Relaxed surfaces of Nd2O3 (R-3c)

Miller indices refer to the conventional cell with roughly a = 6.1 Å, c = 15.6 Å. A slab's termination, or an adsorbate's site, needn't be the most stable one. Unless it was free, the lattice is the bulk crystal's, which may come from another functional.

A (01-12) slab (12 Nd and 18 O atoms), relaxed in r2SCAN:
30
Lattice="6.0941 0 0 0 6.2707 0 0 0 26.7738" pbc="T T F"
O 3.975 1.047 7.902
O 5.167 4.183 7.902
Nd 5.971 2.04 8.117
Nd 3.171 5.176 8.117
O 1.29 0.323 8.976
O 1.757 3.459 8.976
Nd 2.996 1.744 9.947
Nd 0.051 4.88 9.947
O 5.26 2.449 10.264
O 3.882 5.584 10.264
O 2.163 1.279 12.117
O 0.884 4.414 12.117
Nd 0.003 2.148 12.426
Nd 3.044 5.283 12.426
O 4.803 0.435 13.387
O 4.338 3.571 13.387
Nd 3.044 1.859 14.348
Nd 0.003 4.994 14.348
O 0.884 2.727 14.657
O 2.163 5.863 14.657
O 3.882 1.558 16.51
O 5.26 4.693 16.51
Nd 0.051 2.262 16.827
Nd 2.996 5.397 16.827
O 1.29 0.548 17.798
O 1.757 3.683 17.798
Nd 3.171 1.966 18.656
Nd 5.971 5.101 18.656
O 5.167 2.959 18.872
O 3.975 6.094 18.872

A (11-20) slab (16 Nd and 24 O atoms), relaxed in r2SCAN:
40
Lattice="6.2707 0 0 0.3484 8.7372 0 0 0 27.2446" pbc="T T F"
O 0.78 0.905 8.216
O 4.137 7.616 8.293
O 5.362 3.48 8.73
Nd 4.895 0.884 9.045
Nd 2.015 7.728 9.072
Nd 1.281 2.953 9.157
Nd 5.23 5.732 9.231
O 1.338 5.413 9.563
O 3.139 1.897 10.325
O 6.091 7.804 10.283
O 0.108 1.998 10.894
O 2.738 7.816 11.224
O 4.375 5.343 11.287
Nd 4.591 3.064 11.934
Nd 1.997 5.671 11.982
Nd 1.785 1.113 12.206
Nd 4.906 7.623 12.243
O 2.324 3.478 12.783
O 4.062 0.969 13.117
O 0.358 6.553 13.402
O 3.314 6.544 13.812
O 5.532 3.39 14.096
O 1 0.882 14.431
Nd 1.539 3.246 15.008
Nd 5.036 5.474 14.971
Nd 1.675 7.426 15.232
Nd 5.003 1.296 15.28
O 5.567 7.754 15.927
O 0.934 5.28 15.989
O 3.216 2.361 16.32
O 0.185 2.462 16.888
O 3.851 5.292 16.931
O 2.334 7.683 17.65
Nd 4.712 7.365 17.982
Nd 2.043 1.406 18.057
Nd 1.656 5.369 18.142
Nd 4.699 3.476 18.168
O 4.232 0.879 18.484
O 5.806 5.481 18.921
O 2.544 3.454 18.998

A (10-14) slab (32 Nd and 48 O atoms), relaxed in r2SCAN:
80
Lattice="10.6582 0 0 3.6894 9.9993 0 0 0 28.0515" pbc="T T F"
O 2.205 3.095 8.268
O 2.533 6.576 8.383
O 6.073 5.207 8.726
O 9.853 7.381 8.698
O 9.764 0.342 8.805
O 3.948 1.076 8.814
Nd 1.563 1.015 9.066
Nd 4.548 3.28 9.082
Nd 12.101 8.403 9.106
Nd 8.298 5.767 9.245
Nd 12 4.788 9.323
Nd 4.56 6.801 9.548
Nd 8.469 9.198 9.635
Nd 8.343 1.891 9.659
O 9.513 3.94 9.74
O 5.953 8.765 9.858
O 6.917 0.015 10.062
O 3.423 4.745 10.341
O 6.24 2.801 10.796
O 1.26 2.215 10.939
O 8.193 7.119 11.024
O 13.372 7.825 10.981
O 11.39 5.362 11.7
O 8.838 1.486 11.804
O 5.217 6.347 11.84
O 4.323 0.102 11.859
Nd 10.234 3.363 12.236
Nd 6.484 0.834 12.29
Nd 6.478 8.23 12.274
Nd 2.943 5.801 12.432
Nd 2.815 1.837 12.628
Nd 6.283 4.387 12.579
Nd 13.524 9.465 12.64
Nd 9.863 6.901 12.661
O 8.583 4.805 13.123
O 3.971 3.824 13.182
O 11.109 8.873 13.182
O 5.091 9.893 13.173
O 11.63 2.784 13.996
O 7.991 7.647 13.999
O 6.407 2.358 14.056
O 3.077 7.495 14.053
O 9.454 0.337 14.929
O 3.407 1.318 14.87
O 5.977 5.248 14.878
O 10.617 6.268 14.869
Nd 4.564 3.305 15.423
Nd 8.203 5.677 15.411
Nd 11.864 8.24 15.391
Nd 1.096 0.755 15.472
Nd 8.125 9.341 15.619
Nd 7.803 1.779 15.816
Nd 11.553 4.309 15.762
Nd 4.59 6.911 15.778
O 9.199 3.657 16.248
O 3.055 5.041 16.193
O 5.851 8.795 16.212
O 10.336 9.78 16.352
O 13.533 8.022 17.028
O 6.119 2.927 17.113
O 8.355 7.317 17.07
O 1.139 2.341 17.256
O 3.956 0.397 17.711
O 11.12 5.127 17.99
O 5.115 6.377 18.193
O 8.524 1.202 18.311
Nd 9.694 3.252 18.392
Nd 2.599 5.944 18.416
Nd 6.508 8.341 18.503
Nd 6.037 0.355 18.728
Nd 13.429 9.375 18.807
Nd 9.625 6.739 18.946
Nd 2.83 1.862 18.969
Nd 5.816 4.127 18.985
O 3.431 4.067 19.237
O 8.273 4.8 19.246
O 4.995 9.935 19.326
O 11.873 7.761 19.354
O 8.536 8.566 19.668
O 5.173 2.047 19.783

A (10-10) slab (24 Nd and 36 O atoms), relaxed in r2SCAN:
60
Lattice="6.0941 0 0 0 15.572 0 0 0 24.7942" pbc="T T F"
O 1.435 0.976 7.928
O 4.934 4.757 7.873
O 4.659 8.762 7.928
O 1.16 12.543 7.873
Nd 5.932 6.81 8.057
Nd 0.162 14.596 8.057
Nd 0.185 2.912 8.228
Nd 5.909 10.698 8.228
O 2.039 6.54 8.49
O 4.055 14.326 8.49
O 4.96 1.737 9.524
O 1.134 9.523 9.524
Nd 2.992 0.498 9.635
Nd 3.102 8.284 9.635
Nd 3.314 4.885 9.665
Nd 2.781 12.671 9.665
O 1.225 3.732 9.99
O 4.968 6.663 10.044
O 4.869 11.518 9.99
O 1.126 14.449 10.044
O 2.389 6.454 11.294
O 3.705 14.24 11.294
O 4.473 3.969 11.539
O 1.621 11.755 11.539
Nd 6.066 2.122 11.633
Nd 0.254 5.584 11.628
Nd 0.028 9.908 11.633
Nd 5.84 13.37 11.628
O 2.18 1.375 11.73
O 3.914 9.161 11.73
O 0.867 3.816 13.064
O 5.227 11.602 13.064
Nd 3.075 3.068 13.161
Nd 3.301 7.393 13.166
Nd 3.019 10.854 13.161
Nd 2.793 15.179 13.166
O 4.668 1.222 13.255
O 1.426 9.008 13.255
O 5.436 6.523 13.5
O 0.658 14.309 13.5
O 1.822 1.459 14.804
O 1.921 6.313 14.75
O 4.272 9.245 14.804
O 4.173 14.099 14.75
Nd 5.828 0.306 15.129
Nd 0.267 8.092 15.129
Nd 0.055 4.693 15.159
Nd 6.039 12.479 15.159
O 4.181 3.454 15.27
O 1.913 11.24 15.27
O 5.086 6.437 16.304
O 1.008 14.223 16.304
Nd 2.862 2.278 16.567
Nd 3.232 10.064 16.567
Nd 2.885 6.167 16.737
Nd 3.209 13.953 16.737
O 4.207 0.434 16.921
O 1.612 4.215 16.866
O 1.887 8.22 16.921
O 4.482 12.001 16.866
